Relaxed structures: P41212 MgAs4(103) on I-4 Cu2ZnSnS4(100)

1 cell of MgAs4(103) on 2 of Cu2ZnSnS4(100), with [010] along [010]; the film is strained by −0.1% and −5.0% in the plane and +1.4% along its normal. The learned potential PET-MAD placed the film on the substrate, for up to three pairs of terminations. DFT then relaxed up to 6 Å on each side of the interface, with the rest of the substrate held and the rest of the film rigid, and the same atoms of each slab alone.

The interface (96 As, 36 Cu, 24 Mg, 72 S, 18 Sn and 18 Zn atoms), relaxed in r2SCAN+rVV10:
264
Lattice="5.3958 0 0 0 21.5378 0 0 0 60.48" pbc="T T F"
S 1.843 4.797 6.707
S 1.843 15.566 6.707
S 3.369 6.274 6.811
S 3.369 17.043 6.811
Sn 2.123 8.341 7.921
Sn 2.123 19.11 7.921
Zn 5.387 5.524 8.097
Zn 5.387 16.293 8.097
Cu 2.264 3.329 8.297
Cu 2.264 14.097 8.297
Cu 0.347 10.395 8.687
Cu 0.347 21.164 8.687
S 1.499 1.409 9.23
S 1.499 12.178 9.23
S 4.068 4.079 9.382
S 4.008 9.297 9.395
S 4.068 14.847 9.382
S 4.008 20.066 9.395
S 1.252 6.74 9.605
S 1.252 17.509 9.605
Cu 2.706 5.37 10.7
Zn 2.773 10.751 10.693
Cu 2.706 16.139 10.7
Zn 2.773 21.52 10.693
Sn 0.036 2.68 10.785
Cu 5.345 8.118 10.848
Sn 0.036 13.449 10.785
Cu 5.345 18.887 10.848
S 4.066 6.667 12.052
S 1.294 9.521 12.062
S 4.066 17.436 12.052
S 1.294 20.29 12.062
S 4.011 1.289 12.178
S 1.458 4.083 12.161
S 4.011 12.057 12.178
S 1.458 14.852 12.161
Cu 0 0 13.458
Cu 2.698 2.692 13.458
Zn 0 5.385 13.458
Sn 2.698 8.077 13.458
Cu 0 10.769 13.458
Cu 2.698 13.461 13.458
Zn 0 16.153 13.458
Sn 2.698 18.846 13.458
S 1.393 1.3 14.728
S 1.393 12.069 14.728
S 3.968 4.085 14.763
S 3.968 14.854 14.763
S 1.305 6.684 14.885
S 4.125 9.469 14.85
S 1.305 17.453 14.885
S 4.125 20.238 14.85
Zn 2.698 0 16.155
Sn 0 2.692 16.155
Cu 2.698 5.385 16.155
Cu 0 8.077 16.155
Zn 2.698 10.769 16.155
Sn 0 13.461 16.155
Cu 2.698 16.153 16.155
Cu 0 18.846 16.155
S 4.091 6.684 17.426
S 4.091 17.453 17.426
S 1.428 4.085 17.548
S 1.27 9.469 17.46
S 1.428 14.854 17.548
S 1.27 20.238 17.46
S 4.003 1.3 17.583
S 4.003 12.069 17.583
Cu 0 0 18.853
Cu 2.698 2.692 18.853
Zn 0 5.385 18.853
Sn 2.698 8.077 18.853
Cu 0 10.769 18.853
Cu 2.698 13.461 18.853
Zn 0 16.153 18.853
Sn 2.698 18.846 18.853
S 1.393 1.3 20.124
S 1.393 12.069 20.124
S 3.968 4.085 20.158
S 4.125 9.469 20.246
S 3.968 14.854 20.158
S 4.125 20.238 20.246
S 1.305 6.684 20.281
S 1.305 17.453 20.281
Zn 2.698 0 21.551
Sn 0 2.692 21.551
Cu 2.698 5.385 21.551
Cu 0 8.077 21.551
Zn 2.698 10.769 21.551
Sn 0 13.461 21.551
Cu 2.698 16.153 21.551
Cu 0 18.846 21.551
S 4.091 6.684 22.822
S 4.091 17.453 22.822
S 1.428 4.085 22.944
S 1.27 9.469 22.856
S 1.428 14.854 22.944
S 1.27 20.238 22.856
S 4.003 1.3 22.979
S 4.003 12.069 22.979
Cu 0 0 24.249
Cu 2.698 2.692 24.249
Zn 0 5.385 24.249
Sn 2.698 8.077 24.249
Cu 0 10.769 24.249
Cu 2.698 13.461 24.249
Zn 0 16.153 24.249
Sn 2.698 18.846 24.249
S 1.369 1.298 25.457
S 3.945 4.1 25.528
S 1.414 12.039 25.535
S 3.981 14.865 25.558
S 4.104 20.273 25.622
S 1.3 6.693 25.679
S 4.156 9.444 25.656
S 1.302 17.477 25.679
Sn 5.324 2.639 26.888
Sn 0.029 13.464 26.941
Cu 2.755 16.229 26.944
Cu 0.007 18.89 26.921
Zn 2.607 21.521 26.902
Cu 2.737 5.439 26.953
Cu 0.008 8.051 27.031
Zn 2.687 10.687 26.99
S 1.458 3.971 28.159
S 4.027 17.642 28.197
S 4.075 6.699 28.282
S 1.421 9.305 28.345
S 1.503 14.87 28.298
S 1.219 20.288 28.273
S 3.85 1.312 28.373
S 3.978 12.101 28.359
Cu 5.356 10.605 29.311
Cu 0.26 0.386 29.401
Zn 0.077 16.36 29.373
Zn 5.341 5.197 29.452
Cu 2.702 13.473 29.71
Cu 2.407 2.599 29.799
Sn 3.15 19.514 29.807
Sn 2.857 7.982 30.146
S 4.113 15.046 30.741
S 4.297 3.594 30.837
S 1.747 5.833 30.783
S 1.606 17.552 30.836
As 0.506 1.953 31.152
As 1.488 12.452 31.525
As 4.959 10.944 31.597
As 0.211 19.113 31.835
As 0.962 9.051 32.038
As 4.691 7.294 32.139
As 0.405 14.475 32.214
As 1.866 20.831 32.315
Mg 0.74 4.507 32.601
Mg 2.634 16.116 32.677
Mg 5.061 0.809 33.493
Mg 3.151 11.738 33.67
As 4.472 18.09 33.726
As 4.044 14.186 33.804
As 2.915 2.558 34.044
As 3.437 20.266 34.062
As 1.945 9.466 34.188
As 3.802 7.939 34.308
As 2.537 5.863 34.421
As 4.403 4.351 34.672
As 1.669 16.105 35.327
As 1.159 12.586 35.785
As 5.224 14.624 35.84
As 0.518 18.179 35.75
As 0.865 0.338 35.876
As 4.668 11.08 35.914
As 1.861 2.482 36.282
Mg 0.407 8.725 36.294
As 1.43 6.291 36.538
Mg 2.535 19.975 36.694
Mg 5.242 4.257 37.217
As 4.099 17.871 37.329
As 4.535 0.191 37.568
Mg 3.124 15.442 37.622
As 3.592 2.338 37.992
As 1.987 13.099 37.985
As 3.233 6.059 38.105
As 3.84 11.558 38.132
As 2.434 9.58 38.223
As 4.346 8.148 38.476
As 1.647 19.697 39.245
As 5.131 18.271 39.496
As 0.541 0.252 39.612
As 1.14 16.289 39.597
As 0.896 3.973 39.729
As 4.682 14.75 39.738
Mg 0.424 12.407 40.103
As 1.84 6.119 40.153
As 1.397 9.979 40.387
Mg 2.546 2.052 40.51
Mg 5.242 7.926 41.048
As 4.099 0.002 41.159
As 4.535 3.86 41.398
Mg 3.124 19.111 41.452
As 3.592 6.007 41.822
As 1.987 16.769 41.816
As 3.233 9.729 41.935
As 3.84 15.227 41.962
As 2.434 13.249 42.054
As 4.346 11.818 42.306
As 1.647 1.829 43.075
As 5.131 0.402 43.327
As 0.541 3.922 43.442
As 1.14 19.958 43.427
As 0.896 7.642 43.559
As 4.682 18.42 43.568
Mg 0.424 16.076 43.934
As 1.84 9.788 43.983
As 1.397 13.648 44.217
Mg 2.546 5.721 44.34
Mg 5.242 11.596 44.878
As 4.099 3.671 44.989
As 4.535 7.529 45.229
Mg 3.124 1.243 45.282
As 1.987 20.438 45.646
As 3.592 9.676 45.652
As 3.233 13.398 45.765
As 3.84 18.897 45.792
As 2.434 16.918 45.884
As 4.346 15.487 46.137
As 1.647 5.498 46.905
As 5.131 4.071 47.157
As 1.14 2.09 47.257
As 0.541 7.591 47.272
As 4.682 0.551 47.398
As 0.896 11.312 47.389
As 1.84 13.457 47.813
Mg 0.424 19.746 47.764
As 1.397 17.318 48.047
Mg 2.546 9.391 48.171
Mg 5.272 15.256 48.723
As 4.102 7.319 48.783
As 4.549 11.187 49.048
Mg 3.171 4.9 49.171
As 3.611 13.342 49.416
As 2.014 2.573 49.457
As 3.833 1.003 49.625
As 3.196 17.002 49.608
As 2.367 20.588 49.698
As 4.251 19.129 49.828
As 1.629 9.308 50.683
As 5.24 7.742 50.869
As 1.233 5.779 51.107
As 0.391 11.298 51.234
As 4.756 4.24 51.306
As 0.89 14.899 51.338
Mg 0.544 1.9 51.605
As 1.846 17.078 51.682
Mg 2.742 13.001 51.908
As 1.396 20.932 51.946
Mg 5.14 18.875 52.276
Mg 3.288 8.5 52.519
As 4.114 10.935 52.87
As 4.543 14.811 52.966
As 2 6.33 53.344
As 2.421 2.734 53.407
As 3.619 16.955 53.364
As 3.282 20.667 53.373
As 3.815 4.725 53.513
As 4.118 1.242 53.839

The strained slab of P41212 MgAs4(103) alone (96 As and 24 Mg atoms), relaxed in r2SCAN+rVV10:
120
Lattice="5.3958 0 0 0 21.5378 0 0 0 35.84" pbc="T T F"
As 1.471 12.484 6.659
As 0.501 14.605 7.014
As 1.178 8.976 7.057
As 4.73 7.365 7.201
As 0.98 18.269 7.203
As 5.228 11.002 7.276
As 1.528 2.663 7.596
Mg 0.587 5.13 7.998
As 1.594 20.358 8.124
Mg 2.366 16.188 8.255
As 4.143 14.289 8.617
Mg 5.321 0.97 8.814
As 4.569 18.119 8.854
Mg 3.174 11.81 9.011
As 3.664 20.353 9.206
As 2.082 9.434 9.285
As 3.069 2.425 9.392
As 3.966 7.887 9.449
As 2.535 5.947 9.704
As 4.339 4.408 9.928
As 1.591 16.101 10.751
As 5.099 14.632 10.866
As 1.144 12.661 10.999
As 0.5 18.211 10.988
As 0.932 0.33 11.209
As 4.685 11.116 11.15
Mg 0.466 8.784 11.444
As 1.845 2.505 11.566
As 1.414 6.361 11.805
Mg 2.57 19.962 11.959
Mg 5.244 4.289 12.459
As 4.101 17.902 12.571
As 4.537 0.222 12.81
Mg 3.126 15.474 12.864
As 3.594 2.369 13.234
As 1.989 13.131 13.227
As 3.235 6.091 13.347
As 3.842 11.59 13.374
As 2.436 9.611 13.466
As 4.348 8.18 13.718
As 1.649 19.729 14.487
As 5.133 18.302 14.738
As 1.142 16.321 14.839
As 0.543 0.284 14.854
As 0.898 4.005 14.971
As 4.684 14.782 14.98
Mg 0.426 12.439 15.345
As 1.842 6.15 15.395
As 1.399 10.011 15.629
Mg 2.548 2.084 15.752
Mg 5.244 7.958 16.29
As 4.101 0.034 16.401
As 4.537 3.892 16.641
Mg 3.126 19.143 16.694
As 3.594 6.039 17.064
As 1.989 16.8 17.058
As 3.235 9.76 17.177
As 3.842 15.259 17.204
As 2.436 13.281 17.296
As 4.348 11.849 17.549
As 1.649 1.86 18.317
As 5.133 0.434 18.569
As 0.543 3.953 18.684
As 1.142 19.99 18.669
As 0.898 7.674 18.801
As 4.684 18.451 18.81
As 1.842 9.82 19.225
Mg 0.426 16.108 19.176
As 1.399 13.68 19.459
Mg 2.548 5.753 19.582
Mg 5.244 11.627 20.12
As 4.101 3.703 20.231
Mg 3.126 1.275 20.524
As 4.537 7.561 20.471
As 3.594 9.708 20.894
As 1.989 20.47 20.888
As 3.235 13.43 21.007
As 3.842 18.928 21.034
As 2.436 16.95 21.126
As 4.348 15.519 21.379
As 1.649 5.53 22.148
As 5.133 4.103 22.399
As 1.142 2.122 22.499
As 0.543 7.623 22.514
As 4.684 0.583 22.64
As 0.898 11.343 22.631
Mg 0.426 19.777 23.006
As 1.842 13.489 23.055
As 1.399 17.349 23.289
Mg 2.548 9.422 23.413
As 4.104 7.35 24.026
Mg 5.274 15.288 23.965
As 4.551 11.219 24.29
Mg 3.173 4.932 24.413
As 2.016 2.605 24.7
As 3.613 13.374 24.658
As 3.835 1.034 24.867
As 3.198 17.034 24.851
As 2.369 20.62 24.941
As 4.253 19.161 25.07
As 1.631 9.34 25.925
As 5.242 7.774 26.111
As 1.235 5.811 26.349
As 4.758 4.272 26.548
As 0.393 11.33 26.476
As 0.892 14.93 26.58
Mg 0.546 1.932 26.847
As 1.849 17.11 26.924
Mg 2.744 13.033 27.15
As 1.398 20.964 27.188
Mg 5.142 18.906 27.518
Mg 3.29 8.531 27.761
As 4.116 10.966 28.112
As 4.545 14.843 28.208
As 2.424 2.766 28.649
As 2.002 6.361 28.586
As 3.621 16.986 28.606
As 3.284 20.699 28.615
As 3.818 4.757 28.755
As 4.12 1.274 29.081

The interface (96 As, 36 Cu, 24 Mg, 72 S, 18 Sn and 18 Zn atoms), relaxed in r2SCAN+rVV10:
264
Lattice="5.3958 0 0 0 21.5378 0 0 0 64" pbc="T T F"
S 1.843 4.797 7.553
S 1.843 15.566 7.553
S 3.369 6.274 7.656
S 3.369 17.043 7.656
Sn 2.123 8.341 8.767
Sn 2.123 19.11 8.767
Zn 5.387 5.524 8.942
Zn 5.387 16.293 8.942
Cu 2.264 3.329 9.142
Cu 2.264 14.097 9.142
Cu 0.347 10.395 9.532
Cu 0.347 21.164 9.532
S 1.499 1.409 10.075
S 1.499 12.178 10.075
S 4.068 4.079 10.228
S 4.008 9.297 10.24
S 4.068 14.847 10.228
S 4.008 20.066 10.24
S 1.252 6.74 10.451
S 1.252 17.509 10.451
Cu 2.706 5.37 11.546
Zn 2.773 10.751 11.539
Cu 2.706 16.139 11.546
Zn 2.773 21.52 11.539
Sn 0.036 2.68 11.63
Sn 0.036 13.449 11.63
Cu 5.345 8.118 11.693
Cu 5.345 18.887 11.693
S 4.066 6.667 12.897
S 1.294 9.521 12.908
S 4.066 17.436 12.897
S 1.294 20.29 12.908
S 4.011 1.289 13.023
S 1.458 4.083 13.006
S 4.011 12.057 13.023
S 1.458 14.852 13.006
Cu 0 0 14.303
Cu 2.698 2.692 14.303
Zn 0 5.385 14.303
Sn 2.698 8.077 14.303
Cu 0 10.769 14.303
Cu 2.698 13.461 14.303
Zn 0 16.153 14.303
Sn 2.698 18.846 14.303
S 1.393 1.3 15.573
S 3.968 4.085 15.608
S 1.393 12.069 15.573
S 3.968 14.854 15.608
S 1.305 6.684 15.73
S 4.125 9.469 15.696
S 1.305 17.453 15.73
S 4.125 20.238 15.696
Zn 2.698 0 17.001
Sn 0 2.692 17.001
Cu 2.698 5.385 17.001
Cu 0 8.077 17.001
Zn 2.698 10.769 17.001
Sn 0 13.461 17.001
Cu 2.698 16.153 17.001
Cu 0 18.846 17.001
S 4.091 6.684 18.271
S 1.27 9.469 18.306
S 4.091 17.453 18.271
S 1.27 20.238 18.306
S 4.003 1.3 18.428
S 1.428 4.085 18.393
S 4.003 12.069 18.428
S 1.428 14.854 18.393
Cu 0 0 19.699
Cu 2.698 2.692 19.699
Zn 0 5.385 19.699
Sn 2.698 8.077 19.699
Cu 0 10.769 19.699
Cu 2.698 13.461 19.699
Zn 0 16.153 19.699
Sn 2.698 18.846 19.699
S 1.393 1.3 20.969
S 3.968 4.085 21.004
S 1.393 12.069 20.969
S 3.968 14.854 21.004
S 1.305 6.684 21.126
S 4.125 9.469 21.091
S 1.305 17.453 21.126
S 4.125 20.238 21.091
Zn 2.698 0 22.396
Sn 0 2.692 22.396
Cu 2.698 5.385 22.396
Cu 0 8.077 22.396
Zn 2.698 10.769 22.396
Sn 0 13.461 22.396
Cu 2.698 16.153 22.396
Cu 0 18.846 22.396
S 4.091 6.684 23.667
S 1.27 9.469 23.702
S 4.091 17.453 23.667
S 1.27 20.238 23.702
S 4.003 1.3 23.824
S 1.428 4.085 23.789
S 4.003 12.069 23.824
S 1.428 14.854 23.789
Cu 0 0 25.094
Cu 2.698 2.692 25.094
Zn 0 5.385 25.094
Sn 2.698 8.077 25.094
Cu 0 10.769 25.094
Cu 2.698 13.461 25.094
Zn 0 16.153 25.094
Sn 2.698 18.846 25.094
S 1.334 1.37 26.338
S 1.375 12.08 26.347
S 3.924 4.128 26.409
S 4.037 14.791 26.404
S 1.274 6.71 26.512
S 4.129 9.47 26.48
S 1.359 17.397 26.501
S 4.104 20.253 26.479
Zn 2.6 0.038 27.73
Cu 5.383 18.76 27.684
Sn 5.381 2.78 27.812
Cu 2.656 5.456 27.831
Zn 2.637 10.755 27.761
Cu 2.78 16.119 27.773
Cu 5.355 8.057 27.865
Sn 0.055 13.436 27.881
S 4.166 17.393 29.024
S 1.252 20.163 28.957
S 4.008 6.732 29.11
S 1.379 9.37 29.07
S 3.931 1.344 29.166
S 1.356 4.206 29.233
S 1.6 14.81 29.211
S 3.894 12.093 29.266
Cu 4.991 10.313 29.857
Cu 5.047 21.122 30.216
Cu 2.807 2.916 30.413
Zn 0.269 16.338 30.435
Sn 3.101 19.2 30.432
Zn 0.001 5.666 30.598
Cu 3.07 13.82 30.642
Sn 3.134 8.499 30.71
S 4.909 14.555 31.715
S 1.304 7.137 31.825
S 1.607 17.653 31.758
S 4.175 4.013 31.854
As 1.342 1.771 31.983
As 1.532 20.881 32.283
As 4.77 0.376 32.455
As 2.613 13.076 33.275
As 2.905 4.683 33.603
As 3.837 15.088 33.596
Mg 2.763 17.535 33.919
As 2.155 2.418 34.188
Mg 1.333 7.198 34.263
As 2.388 20.101 34.416
As 4.397 8.487 34.619
Mg 3.973 0.582 35.102
As 4.745 4.762 35.268
Mg 0.337 10.575 35.44
As 1.473 12.947 35.373
As 0.239 2.558 35.627
As 5.098 14.597 35.673
As 0.435 20.212 35.818
As 1.064 16.614 35.863
As 4.605 18.127 36.029
As 1.995 6.61 36.841
As 3.945 8.036 36.976
As 3.155 4.505 37.152
As 2.463 9.95 37.257
As 2.708 0.796 37.438
As 4.274 11.537 37.42
Mg 3.084 13.829 37.677
As 1.783 20.154 37.86
As 2.174 16.273 38.002
Mg 1.081 2.723 38.194
Mg 3.752 18.358 38.702
As 4.894 4.744 38.813
As 4.458 0.886 39.053
Mg 0.474 7.173 39.106
As 1.61 9.516 39.47
As 0.005 20.277 39.476
As 5.154 11.057 39.616
As 0.364 16.556 39.589
As 1.164 13.035 39.708
As 4.647 14.467 39.961
As 1.95 2.918 40.729
As 3.863 4.344 40.981
As 3.057 0.825 41.096
As 2.458 6.326 41.081
As 4.311 7.865 41.222
As 2.701 18.642 41.213
Mg 3.173 10.208 41.588
As 1.757 16.496 41.637
As 2.2 12.636 41.871
Mg 1.052 20.563 41.994
Mg 3.752 14.688 42.532
As 4.894 1.075 42.643
Mg 0.474 3.503 42.936
As 4.458 18.755 42.883
As 1.61 5.846 43.3
As 0.005 16.608 43.306
As 5.154 7.388 43.446
As 0.364 12.886 43.419
As 1.164 9.366 43.538
As 4.647 10.797 43.791
As 1.95 20.786 44.559
As 3.863 0.675 44.811
As 2.458 2.656 44.911
As 3.057 18.693 44.926
As 2.701 14.972 45.044
As 4.311 4.195 45.052
Mg 3.173 6.538 45.418
As 1.757 12.827 45.467
As 2.2 8.967 45.701
Mg 1.052 16.894 45.825
Mg 3.752 11.019 46.362
As 4.894 18.943 46.474
As 4.458 15.086 46.713
Mg 0.474 21.372 46.767
As 1.61 2.177 47.13
As 0.005 12.938 47.136
As 0.364 9.217 47.249
As 5.154 3.718 47.276
As 1.164 5.696 47.368
As 4.647 7.128 47.621
As 1.95 17.117 48.39
As 3.863 18.543 48.641
As 2.458 20.525 48.741
As 3.057 15.024 48.756
As 4.311 0.526 48.882
As 2.701 11.303 48.874
Mg 3.173 2.869 49.248
As 1.757 9.158 49.297
As 2.2 5.297 49.532
Mg 1.052 13.224 49.655
Mg 3.74 7.334 50.217
As 4.872 15.298 50.299
As 4.451 11.424 50.543
Mg 0.386 17.726 50.646
As 5.394 9.271 50.933
As 1.612 20.003 50.928
As 5.257 0.094 51.07
As 0.371 5.554 51.056
As 4.768 3.415 51.303
As 1.35 2.005 51.379
As 1.936 13.403 52.151
As 3.729 14.949 52.4
As 3.06 11.327 52.609
As 2.315 16.931 52.615
As 2.692 7.585 52.742
Mg 3.228 21.009 52.779
As 4.235 18.479 52.932
As 1.683 5.447 53.145
Mg 1.015 9.513 53.416
Mg 3.672 3.631 53.648
As 2.013 1.57 53.685
Mg 0.255 14.066 54.038
As 4.541 7.677 54.293
As 4.819 11.572 54.256
As 1.486 16.365 54.822
As 5.37 5.473 54.861
As 4.92 17.633 55.062
As 1.756 9.701 55.967
As 3.792 10.911 56.406
As 3.717 8.429 56.503

The strained slab of P41212 MgAs4(103) alone (96 As and 24 Mg atoms), relaxed in r2SCAN+rVV10:
120
Lattice="5.3958 0 0 0 21.5378 0 0 0 38.4" pbc="T T F"
As 1.031 1.639 6.821
As 1.145 20.682 6.933
As 4.487 0.331 7.319
As 2.211 14.16 8.287
As 2.662 4.599 8.463
As 4.314 15.224 8.472
As 1.844 2.398 9.039
As 2.152 19.993 9.086
Mg 2.951 17.459 9.261
As 4.613 8.498 9.649
Mg 0.955 6.457 9.674
Mg 3.74 0.562 9.913
As 4.365 4.601 10.204
As 1.583 13.127 10.407
Mg 0.591 10.531 10.521
As 0.02 2.473 10.619
As 5.077 14.631 10.74
As 0.387 20.255 10.737
As 1.041 16.645 10.975
As 4.62 18.179 11.188
As 2.037 6.635 12.044
As 4.024 8.02 11.968
As 3.066 4.503 12.305
As 2.575 9.959 12.298
As 2.714 0.786 12.411
As 4.371 11.566 12.418
Mg 3.098 13.823 12.748
As 1.758 20.165 12.808
As 2.19 16.278 13.064
Mg 1.067 2.73 13.159
Mg 3.761 18.37 13.726
As 4.904 4.756 13.838
As 4.468 0.898 14.077
Mg 0.483 7.185 14.131
As 1.62 9.528 14.494
As 0.015 20.289 14.501
As 5.163 11.069 14.641
As 0.374 16.568 14.614
As 1.173 13.047 14.732
As 4.657 14.479 14.985
As 1.96 2.93 15.754
As 3.872 4.356 16.005
As 3.066 0.837 16.121
As 2.467 6.338 16.106
As 4.321 7.877 16.247
As 2.711 18.654 16.238
Mg 3.183 10.22 16.612
As 1.767 16.508 16.662
As 2.21 12.648 16.896
Mg 1.061 20.575 17.019
Mg 3.761 14.701 17.556
As 4.904 1.087 17.668
As 4.468 18.767 17.908
Mg 0.483 3.515 17.961
As 1.62 5.858 18.325
As 0.015 16.62 18.331
As 0.374 12.898 18.444
As 5.163 7.4 18.471
As 1.173 9.378 18.563
As 4.657 10.809 18.816
As 1.96 20.798 19.584
As 3.872 0.687 19.836
As 2.467 2.668 19.936
As 3.066 18.705 19.951
As 4.321 4.207 20.077
As 2.711 14.985 20.068
Mg 3.183 6.551 20.443
As 1.767 12.839 20.492
As 2.21 8.979 20.726
Mg 1.061 16.906 20.849
Mg 3.761 11.031 21.387
As 4.904 18.956 21.498
As 4.468 15.098 21.738
Mg 0.483 21.384 21.791
As 1.62 2.189 22.155
As 0.015 12.951 22.161
As 5.163 3.73 22.301
As 0.374 9.229 22.274
As 1.173 5.708 22.393
As 4.657 7.14 22.646
As 1.96 17.129 23.414
As 3.872 18.555 23.666
As 3.066 15.036 23.781
As 2.467 20.537 23.766
As 4.321 0.538 23.907
As 2.711 11.315 23.898
Mg 3.183 2.881 24.273
As 1.767 9.17 24.322
As 2.21 5.309 24.556
Mg 1.061 13.236 24.68
Mg 3.75 7.346 25.242
As 4.882 15.31 25.324
As 4.46 11.436 25.567
Mg 0.396 17.738 25.671
As 0.008 9.283 25.957
As 1.622 20.015 25.953
As 5.267 0.106 26.095
As 0.38 5.566 26.081
As 4.778 3.427 26.328
As 1.36 2.018 26.404
As 1.946 13.415 27.176
As 3.739 14.961 27.425
As 3.07 11.339 27.634
As 2.324 16.943 27.64
As 2.702 7.597 27.767
Mg 3.238 21.021 27.804
As 4.245 18.491 27.957
As 1.693 5.459 28.17
Mg 1.025 9.525 28.441
As 2.023 1.583 28.71
Mg 3.682 3.643 28.672
Mg 0.265 14.079 29.063
As 4.551 7.689 29.317
As 4.828 11.585 29.28
As 1.496 16.377 29.847
As 5.38 5.485 29.886
As 4.929 17.645 30.087
As 1.766 9.714 30.991
As 3.802 10.923 31.431
As 3.727 8.441 31.527
